Relaxed point defects in Hf2ReIr (P4/mmm)

Each is one defect in a periodic cell, named by the atoms that it adds and removes. Nearby atoms may have rearranged, and its site needn't be the most stable one. Unless it was free, the lattice is the bulk crystal's, which may come from another functional.

One interstitial O atom (Hf8Ir4ORe4), relaxed in r2SCAN with the lattice free:
17
Lattice="0 0 6.572 4.5651 4.5651 -9.858 -4.732 4.7319 9.8579" pbc="T T T"
Hf 2.278 4.641 -4.921
Hf 2.278 4.641 -1.645
Ir 2.042 2.563 0.003
Re -0.082 4.686 0.003
Hf -0.111 6.981 1.645
Hf -0.037 2.327 1.651
Re 0.171 4.434 3.289
O -1.256 5.86 3.289
Hf -0.037 2.327 4.927
Hf -2.377 4.715 4.932
Hf -0.111 6.981 4.932
Ir -2.348 2.405 6.575
Ir -2.368 6.972 6.575
Hf -2.377 4.715 8.217
Ir -2.366 2.387 9.861
Re -4.693 4.73 9.861
Re -4.691 4.732 13.147
